Relaxed crystal structures

Cs4Ni3F12 (P2/m), relaxed in r2SCAN+U:
{"group": "P2/m", "cell": {"a": 10.675, "b": 6.145, "c": 5.197, "beta": 90.18}, "sites": [["Cs", "2m", 0.3386, 0, 0.7186], ["Cs", "2n", 0.8294, 0.5, 0.7388], ["Ni", "1a", 0, 0, 0], ["Ni", "1c", 0, 0, 0.5], ["Ni", "1e", 0.5, 0.5, 0], ["F", "2m", 0.1443, 0, 0.251], ["F", "4o", 0.9275, 0.216, 0.2497], ["F", "2n", 0.6366, 0.5, 0.199], ["F", "4o", 0.4302, 0.7077, 0.1927]]}

Cs2KNiF6 (Fm-3m), relaxed in r2SCAN+U:
{"group": "Fm-3m", "cell": {"a": 8.97}, "sites": [["Cs", "8c", 0.25, 0.25, 0.25], ["K", "4a", 0, 0, 0], ["Ni", "4b", 0.5, 0.5, 0.5], ["F", "24e", 0.2868, 0, 0]]}
